Relaxed structures: P4/mbm RbAlF4(100) on P-3m1 MgAl2C2(10-11)

2 cells of RbAlF4(100) on 3 of MgAl2C2(10-11), with [01-1] along [1-10-1]; the film is strained by +3.6% and −0.5% in the plane and −0.5% along its normal. The learned potential PET-MAD placed the film on the substrate, for up to three pairs of terminations. DFT then relaxed up to 6 Å on each side of the interface, with the rest of the substrate held and the rest of the film rigid, and the same atoms of each slab alone.

The interface (58 Al, 42 C, 64 F, 21 Mg and 16 Rb atoms), relaxed in r2SCAN+rVV10:
201
Lattice="-5.0493 -6.4559 0 5.0493 -6.4559 0 0 0 53.76" pbc="T T F"
Al -0.003 -10.642 7.395
Al -1.686 -4.186 7.395
Al 1.68 -4.186 7.395
C -1.684 -9.737 7.835
C 1.682 -9.737 7.835
C -0.001 -3.281 7.835
Mg -3.364 -7.785 7.971
Mg 0.002 -7.785 7.971
Mg 3.369 -7.785 7.971
C -0.001 -12.511 8.209
C -1.685 -6.055 8.209
C 1.682 -6.055 8.209
Al -3.369 -5.281 8.918
Al -0.003 -5.281 8.918
Al 3.364 -5.281 8.918
Al -1.683 -9.259 9.795
Al 1.683 -9.259 9.795
Al 0 -2.803 9.795
C -3.366 -8.408 10.474
C 0 -8.408 10.474
C 3.366 -8.408 10.474
Mg -1.684 -6.582 10.68
Mg 1.682 -6.582 10.68
Mg -0.001 -0.126 10.68
C -3.366 -4.766 10.851
C 0 -4.766 10.851
C 3.366 -4.766 10.851
Al -0.001 -10.354 11.475
Al -1.684 -3.898 11.475
Al 1.683 -3.898 11.475
Al -3.366 -7.944 12.432
Al 0 -7.944 12.432
Al 3.366 -7.944 12.432
C -1.683 -7.09 13.089
C 1.683 -7.09 13.089
C 0 -0.635 13.089
Mg -3.366 -5.266 13.254
Mg 0 -5.266 13.254
Mg 3.366 -5.266 13.254
C 0 -9.896 13.42
C -1.683 -3.441 13.42
C 1.683 -3.441 13.42
Al -1.683 -9.043 14.077
Al 1.683 -9.043 14.077
Al 0 -2.587 14.077
Al -1.683 -6.627 15.033
Al 1.683 -6.627 15.033
Al 0 -0.171 15.033
C -3.366 -5.774 15.69
C 0 -5.774 15.69
C 3.366 -5.774 15.69
Mg 0 -10.405 15.855
Mg -1.683 -3.949 15.855
Mg 1.683 -3.949 15.855
C -1.683 -8.58 16.021
C 1.683 -8.58 16.021
C 0 -2.124 16.021
Al -3.366 -7.727 16.678
Al 0 -7.727 16.678
Al 3.366 -7.727 16.678
Al -3.366 -5.311 17.634
Al 0 -5.311 17.634
Al 3.366 -5.311 17.634
C 0 -10.914 18.291
C -1.683 -4.458 18.291
C 1.683 -4.458 18.291
Mg -1.683 -9.089 18.457
Mg 1.683 -9.089 18.457
Mg 0 -2.633 18.457
C -3.366 -7.264 18.622
C 0 -7.264 18.622
C 3.366 -7.264 18.622
Al 0.001 -12.865 19.282
Al -1.685 -6.412 19.285
Al 1.685 -6.408 19.283
Al 0.002 -10.446 20.234
Al -1.677 -3.995 20.235
Al 1.676 -3.991 20.234
C -1.682 -9.597 20.886
C 1.686 -9.597 20.9
C -0.003 -3.139 20.874
Mg -3.374 -7.78 21.064
Mg 0.006 -7.787 21.057
Mg 3.37 -7.783 21.053
C 0.002 -12.387 21.234
C -1.687 -5.944 21.236
C 1.686 -5.946 21.234
Al -3.364 -5.063 21.892
Al -0.001 -5.096 21.906
Al 3.366 -5.066 21.884
Al -1.71 -9.093 22.844
Al -0.005 -2.674 22.832
Al 1.719 -9.092 22.866
C -3.386 -8.284 23.504
C 0.001 -8.309 23.538
C 3.39 -8.287 23.545
Mg 0.005 -0.123 23.537
Mg -1.737 -6.539 23.617
Mg 1.738 -6.529 23.621
C 0 -4.638 23.85
C -3.345 -4.61 23.876
C 3.348 -4.613 23.854
Al -0.005 -10.207 24.31
Al 1.664 -3.722 24.419
Al -1.653 -3.732 24.456
F 1.541 -3.58 26.238
F -1.548 -3.659 26.335
Rb -0.121 -0.939 26.83
Rb -0.023 -6.725 26.872
F 2.801 -5.413 27.441
F -2.739 -5.49 27.536
F -2.001 -8.608 27.576
F 2.161 -8.501 27.6
Al -2.685 -3.768 27.717
Al 2.479 -3.758 27.746
F 0.779 -10.3 28.541
F 0.942 -3.703 28.606
F -1.582 -3.738 29.084
F -1.667 -10.342 29.284
Rb -2.571 -7.009 29.999
Rb 2.463 -6.968 30.014
F -0.078 -8.496 30.139
F -0.063 -5.514 30.058
F -0.082 -1.996 30.122
F -0.032 -12.025 30.211
Al -0.08 -10.26 30.182
Al -0.068 -3.756 30.16
F 1.493 -10.226 31.099
F 1.452 -3.771 31.135
F -1.045 -10.236 31.714
F -1.071 -3.786 31.651
F -2.596 -8.451 32.654
F 2.453 -8.451 32.654
Rb -0.072 -7.003 32.656
F -2.597 -5.556 32.658
F 2.452 -5.556 32.658
Al -2.597 -3.776 32.656
Al 2.453 -3.776 32.656
Rb -0.072 -0.547 32.656
F 0.939 -10.233 33.667
F 0.939 -3.777 33.667
F -1.587 -10.231 34.17
F -1.587 -3.775 34.17
F -0.073 -12.012 35.18
Al -0.072 -10.232 35.18
F -0.072 -8.451 35.178
Rb -2.597 -7.003 35.179
Rb 2.453 -7.003 35.179
F -0.073 -5.556 35.18
Al -0.072 -3.776 35.18
F -0.071 -1.995 35.178
F 1.443 -10.234 36.188
F 1.443 -3.778 36.188
F -1.083 -10.233 36.693
F -1.083 -3.777 36.693
F -2.596 -8.451 37.701
F 2.453 -8.451 37.701
Rb -0.072 -7.003 37.703
F -2.597 -5.556 37.705
F 2.452 -5.556 37.705
Al -2.597 -3.776 37.703
Al 2.453 -3.776 37.703
Rb -0.072 -0.547 37.703
F 0.939 -10.233 38.714
F 0.939 -3.777 38.714
F -1.587 -10.231 39.217
F -1.587 -3.775 39.217
F -0.073 -12.012 40.227
Al -0.072 -10.232 40.227
F -0.072 -8.451 40.225
Rb -2.597 -7.003 40.226
Rb 2.453 -7.003 40.226
F -0.073 -5.556 40.227
Al -0.072 -3.776 40.227
F -0.071 -1.995 40.225
F 1.455 -10.233 41.231
F 1.455 -3.777 41.231
F -1.074 -10.229 41.755
F -1.074 -3.773 41.755
F -2.622 -8.453 42.778
F 2.427 -8.453 42.778
F -2.622 -5.549 42.789
F 2.428 -5.549 42.789
Al -2.59 -3.773 42.752
Al 2.46 -3.773 42.752
Rb -0.129 -7.003 42.863
Rb -0.129 -0.547 42.863
F 0.897 -10.227 43.727
F 0.897 -3.771 43.727
F -1.609 -10.224 44.287
F -1.609 -3.768 44.287
Al -0.021 -10.23 45.228
Al -0.021 -3.774 45.228
F -0.343 -11.931 45.477
F -0.337 -8.53 45.487
F -0.343 -5.475 45.477
F -0.337 -2.074 45.487
Rb -2.799 -6.992 45.69
Rb 2.25 -6.992 45.69
F 1.289 -10.238 46.345
F 1.288 -3.782 46.345

The strained slab of P4/mbm RbAlF4(100) alone (16 Al, 64 F and 16 Rb atoms), relaxed in r2SCAN+rVV10:
96
Lattice="-5.0493 -6.4559 0 5.0493 -6.4559 0 0 0 33.6" pbc="T T F"
F -1.213 -3.388 6.94
F -1.196 -9.823 6.956
Rb -0.281 -6.998 7.533
F -2.762 -5.317 7.523
F 2.289 -5.301 7.495
Rb -0.29 -0.549 7.537
F -2.959 -8.424 7.966
F 2.105 -8.424 7.977
Al -2.53 -3.668 8.012
Al 2.523 -3.661 8.008
F 0.936 -10.335 8.947
F 0.939 -3.887 8.947
F -1.616 -10.317 9.5
F -1.612 -3.863 9.501
F -0.102 -8.472 10.377
Rb -2.646 -6.939 10.401
Rb 2.404 -6.946 10.41
F -0.098 -2.017 10.374
F -0.079 -12.018 10.515
Al -0.053 -10.24 10.47
F -0.077 -5.564 10.519
Al -0.05 -3.785 10.469
F 1.462 -10.195 11.469
F 1.463 -3.74 11.469
F -1.057 -10.195 11.993
F -1.057 -3.738 11.992
F -2.584 -8.421 12.992
F 2.466 -8.421 12.992
Rb -0.059 -6.973 12.993
F -2.585 -5.526 12.995
F 2.465 -5.526 12.995
Al -2.584 -3.746 12.994
Al 2.465 -3.746 12.994
Rb -0.059 -0.517 12.993
F 0.952 -10.203 14.004
F 0.952 -3.747 14.004
F -1.574 -10.202 14.508
F -1.574 -3.746 14.508
F -0.06 -11.982 15.518
Al -0.059 -10.202 15.517
F -0.059 -8.421 15.516
Rb -2.584 -6.974 15.517
Rb 2.465 -6.974 15.517
F -0.06 -5.526 15.518
Al -0.059 -3.746 15.517
F -0.059 -1.965 15.516
F 1.456 -10.204 16.526
F 1.456 -3.749 16.526
F -1.071 -10.203 17.031
F -1.07 -3.747 17.031
F -2.584 -8.421 18.039
F 2.466 -8.421 18.039
Rb -0.059 -6.973 18.04
F -2.585 -5.526 18.043
F 2.465 -5.526 18.043
Al -2.584 -3.746 18.041
Al 2.465 -3.746 18.041
Rb -0.059 -0.517 18.04
F 0.952 -10.203 19.052
F 0.952 -3.747 19.052
F -1.574 -10.202 19.555
F -1.574 -3.746 19.555
F -0.06 -11.982 20.565
Al -0.059 -10.202 20.565
F -0.059 -8.421 20.563
Rb -2.584 -6.974 20.564
Rb 2.465 -6.974 20.564
F -0.06 -5.526 20.565
Al -0.059 -3.746 20.565
F -0.059 -1.965 20.563
F 1.468 -10.203 21.568
F 1.468 -3.747 21.568
F -1.062 -10.199 22.093
F -1.062 -3.743 22.093
F -2.61 -8.423 23.116
F 2.44 -8.423 23.116
F -2.609 -5.519 23.127
F 2.441 -5.519 23.127
Al -2.577 -3.744 23.09
Al 2.472 -3.744 23.09
Rb -0.116 -6.973 23.201
Rb -0.116 -0.517 23.201
F 0.909 -10.197 24.065
F 0.909 -3.741 24.065
F -1.597 -10.194 24.624
F -1.597 -3.739 24.624
Al -0.008 -10.2 25.566
Al -0.008 -3.744 25.566
F -0.33 -11.901 25.815
F -0.324 -8.5 25.825
F -0.33 -5.445 25.815
F -0.324 -2.044 25.825
Rb -2.787 -6.962 26.028
Rb 2.263 -6.962 26.028
F 1.301 -10.208 26.682
F 1.301 -3.752 26.682

The interface (58 Al, 42 C, 64 F, 21 Mg and 16 Rb atoms), relaxed in r2SCAN+rVV10:
201
Lattice="-5.0493 -6.4559 0 5.0493 -6.4559 0 0 0 53.76" pbc="T T F"
Al -0.003 -10.642 7.195
Al -1.686 -4.186 7.195
Al 1.68 -4.186 7.195
C -1.684 -9.737 7.635
C 1.682 -9.737 7.635
C -0.001 -3.281 7.635
Mg -3.364 -7.785 7.771
Mg 0.002 -7.785 7.771
Mg 3.369 -7.785 7.771
C -0.001 -12.511 8.009
C -1.685 -6.055 8.009
C 1.682 -6.055 8.009
Al -3.369 -5.281 8.718
Al -0.003 -5.281 8.718
Al 3.364 -5.281 8.718
Al -1.683 -9.259 9.595
Al 1.683 -9.259 9.595
Al 0 -2.803 9.595
C -3.366 -8.408 10.274
C 0 -8.408 10.274
C 3.366 -8.408 10.274
Mg -1.684 -6.582 10.48
Mg 1.682 -6.582 10.48
Mg -0.001 -0.126 10.48
C -3.366 -4.766 10.652
C 0 -4.766 10.652
C 3.366 -4.766 10.652
Al -0.001 -10.354 11.275
Al -1.684 -3.898 11.275
Al 1.683 -3.898 11.275
Al -3.366 -7.944 12.232
Al 0 -7.944 12.232
Al 3.366 -7.944 12.232
C -1.683 -7.09 12.889
C 1.683 -7.09 12.889
C 0 -0.635 12.889
Mg -3.366 -5.266 13.055
Mg 0 -5.266 13.055
Mg 3.366 -5.266 13.055
C 0 -9.896 13.22
C -1.683 -3.441 13.22
C 1.683 -3.441 13.22
Al -1.683 -9.043 13.877
Al 1.683 -9.043 13.877
Al 0 -2.587 13.877
Al -1.683 -6.627 14.833
Al 1.683 -6.627 14.833
Al 0 -0.171 14.833
C -3.366 -5.774 15.49
C 0 -5.774 15.49
C 3.366 -5.774 15.49
Mg 0 -10.405 15.656
Mg -1.683 -3.949 15.656
Mg 1.683 -3.949 15.656
C -1.683 -8.58 15.821
C 1.683 -8.58 15.821
C 0 -2.124 15.821
Al -3.366 -7.727 16.478
Al 0 -7.727 16.478
Al 3.366 -7.727 16.478
Al -3.366 -5.311 17.434
Al 0 -5.311 17.434
Al 3.366 -5.311 17.434
C 0 -10.914 18.091
C -1.683 -4.458 18.091
C 1.683 -4.458 18.091
Mg -1.683 -9.089 18.257
Mg 1.683 -9.089 18.257
Mg 0 -2.633 18.257
C -3.366 -7.264 18.422
C 0 -7.264 18.422
C 3.366 -7.264 18.422
Al 0.001 -12.863 19.083
Al -1.682 -6.408 19.082
Al 1.681 -6.41 19.085
Al -0.007 -10.446 20.034
Al -1.681 -3.989 20.033
Al 1.689 -3.994 20.034
C -1.686 -9.594 20.674
C 1.684 -9.595 20.685
C 0.003 -3.138 20.698
Mg -3.363 -7.78 20.853
Mg -0.007 -7.778 20.863
Mg 3.372 -7.784 20.856
C 0.003 -12.398 21.035
C -1.681 -5.928 21.034
C 1.679 -5.941 21.036
Al -3.366 -5.063 21.684
Al 0.003 -5.059 21.691
Al 3.365 -5.092 21.708
Al -1.688 -9.125 22.629
Al 1.656 -9.088 22.642
Al 0.036 -2.632 22.663
C -3.342 -8.28 23.337
C -0.02 -8.278 23.299
C 3.367 -8.303 23.335
Mg -1.679 -6.577 23.333
Mg -4.993 -6.526 23.419
Mg 1.628 -6.534 23.416
C -3.385 -4.607 23.655
C 0.022 -4.603 23.676
C 3.366 -4.63 23.654
Al -1.688 -3.745 24.11
Al -0.019 -10.169 24.219
Al 1.713 -3.719 24.255
F -0.142 -10.005 26.037
F 1.813 -3.609 26.134
Rb -1.794 -7.324 26.637
Rb 3.342 -6.64 26.674
F 1.333 -8.505 27.348
F -3.904 -5.319 27.284
F 0.6 -5.396 27.365
F 0.507 -1.946 27.384
Al 0.796 -10.118 27.549
Al 0.68 -3.671 27.52
F -0.907 -3.709 28.344
F -0.743 -10.059 28.407
F 1.784 -3.639 28.887
F 1.697 -10.195 29.092
Rb -4.266 -6.851 29.814
Rb 0.791 -6.894 29.805
F 3.29 -8.355 29.932
F -1.77 -8.326 29.896
F 3.308 -5.39 29.891
Al -1.752 -10.086 29.963
F -1.716 -5.428 30.025
Al -1.764 -3.664 29.986
F -0.232 -10.077 30.939
F -0.19 -3.622 30.902
F -2.728 -3.629 31.518
F 2.296 -3.637 31.455
F 0.769 -11.867 32.461
Al 0.769 -10.087 32.459
F 0.77 -8.306 32.457
Rb -1.755 -6.858 32.459
Rb 3.294 -6.858 32.459
F 0.769 -5.411 32.461
Al 0.769 -3.631 32.459
F 0.77 -1.85 32.457
F -0.744 -10.088 33.47
F -0.744 -3.632 33.47
F 1.779 -10.086 33.974
F 1.779 -3.63 33.974
Al -1.755 -10.087 34.983
F -1.755 -8.306 34.981
F 3.295 -8.306 34.981
Rb -4.28 -6.858 34.983
Rb 0.769 -6.858 34.983
F -1.756 -5.411 34.984
F 3.293 -5.411 34.984
Al -1.755 -3.631 34.983
F -0.24 -10.089 35.992
F -0.24 -3.633 35.992
F -2.767 -3.632 36.496
F 2.283 -3.632 36.496
F 0.769 -11.867 37.508
Al 0.769 -10.087 37.506
F 0.77 -8.306 37.504
Rb -1.755 -6.858 37.506
Rb 3.294 -6.858 37.506
F 0.769 -5.411 37.508
Al 0.769 -3.631 37.506
F 0.77 -1.85 37.504
F -0.744 -10.088 38.517
F -0.744 -3.632 38.517
F 1.779 -10.086 39.021
F 1.779 -3.63 39.021
Al -1.755 -10.087 40.03
F -1.755 -8.306 40.028
F 3.295 -8.306 40.028
Rb -4.28 -6.858 40.03
Rb 0.769 -6.858 40.03
F -1.756 -5.411 40.031
F 3.293 -5.411 40.031
Al -1.755 -3.631 40.03
F -0.237 -10.089 41.043
F -0.237 -3.633 41.043
F -2.766 -3.628 41.553
F 2.284 -3.628 41.553
F 0.79 -11.859 42.602
Al 0.756 -10.084 42.554
F 0.787 -8.308 42.59
F 0.79 -5.403 42.602
Al 0.756 -3.628 42.554
F 0.787 -1.852 42.59
Rb -1.681 -6.853 42.663
Rb 3.368 -6.853 42.663
F -0.762 -10.082 43.575
F -0.762 -3.627 43.575
F 1.785 -10.076 44.078
F 1.785 -3.62 44.078
Al -1.827 -10.081 45.104
Al -1.827 -3.625 45.104
F -1.33 -8.418 45.275
F -1.34 -5.292 45.273
F 3.709 -5.292 45.273
F -1.33 -1.963 45.275
Rb -4.004 -6.853 45.562
Rb 1.046 -6.853 45.562
F -2.756 -3.622 46.545
F 2.293 -3.622 46.545

The strained slab of P4/mbm RbAlF4(100) alone (16 Al, 64 F and 16 Rb atoms), relaxed in r2SCAN+rVV10:
96
Lattice="-5.0493 -6.4559 0 5.0493 -6.4559 0 0 0 33.6" pbc="T T F"
F -0.079 -9.994 6.521
F 1.991 -3.623 6.863
Rb -1.705 -7.59 7.329
Rb 3.335 -6.12 7.407
F 1.311 -8.386 7.844
F 0.476 -5.323 7.832
F -3.794 -5.244 7.8
F 0.496 -1.89 7.811
Al 0.805 -10.038 7.997
Al 0.736 -3.607 8.05
F -0.721 -10.038 8.941
F -0.844 -3.592 8.922
F 1.763 -3.603 9.483
F 1.723 -10.071 9.569
Rb -4.245 -6.786 10.341
F -1.754 -8.278 10.393
Rb 0.787 -6.835 10.353
F 3.316 -5.345 10.412
Al -1.738 -10.038 10.505
F 3.3 -8.269 10.508
F -1.729 -5.354 10.542
Al -1.761 -3.583 10.511
F -0.227 -10.025 11.482
F -0.198 -3.568 11.467
F -2.739 -3.573 12.041
F 2.314 -3.578 12.001
F 0.778 -11.809 13.01
Al 0.778 -10.028 13.008
F 0.779 -8.248 13.006
Rb -1.746 -6.8 13.008
Rb 3.303 -6.8 13.008
F 0.778 -5.353 13.01
Al 0.778 -3.572 13.008
F 0.779 -1.792 13.006
F -0.735 -10.029 14.019
F -0.735 -3.573 14.019
F 1.788 -10.028 14.522
F 1.788 -3.572 14.522
Al -1.746 -10.028 15.532
F -1.746 -8.248 15.53
F 3.304 -8.248 15.53
Rb -4.271 -6.8 15.531
Rb 0.778 -6.8 15.531
F -1.747 -5.353 15.532
F 3.302 -5.353 15.532
Al -1.746 -3.572 15.532
F -0.231 -10.031 16.54
F -0.231 -3.575 16.54
F -2.757 -3.574 17.045
F 2.292 -3.574 17.045
F 0.778 -11.809 18.057
Al 0.778 -10.028 18.055
F 0.779 -8.248 18.053
Rb -1.746 -6.8 18.055
Rb 3.303 -6.8 18.055
F 0.778 -5.353 18.057
Al 0.778 -3.572 18.055
F 0.779 -1.792 18.053
F -0.735 -10.029 19.066
F -0.735 -3.573 19.066
F 1.788 -10.028 19.569
F 1.788 -3.572 19.569
Al -1.746 -10.028 20.579
F -1.746 -8.248 20.577
F 3.304 -8.248 20.577
Rb -4.271 -6.8 20.578
Rb 0.778 -6.8 20.578
F -1.747 -5.353 20.579
F 3.302 -5.353 20.579
Al -1.746 -3.572 20.579
F -0.228 -10.031 21.592
F -0.228 -3.575 21.592
F -2.757 -3.57 22.102
F 2.293 -3.57 22.102
Al 0.765 -10.025 23.103
F 0.796 -8.25 23.139
Al 0.765 -3.57 23.103
F 0.796 -1.794 23.139
F 0.799 -11.801 23.151
Rb -1.672 -6.795 23.212
Rb 3.377 -6.795 23.212
F 0.799 -5.345 23.151
F -0.753 -10.024 24.123
F -0.753 -3.568 24.123
F 1.794 -10.018 24.627
F 1.794 -3.562 24.627
Al -1.818 -10.023 25.653
Al -1.818 -3.567 25.653
F -1.321 -8.36 25.824
F -1.331 -5.234 25.822
F 3.718 -5.234 25.822
F -1.321 -1.904 25.824
Rb -3.995 -6.795 26.11
Rb 1.055 -6.795 26.11
F -2.747 -3.563 27.094
F 2.302 -3.563 27.094
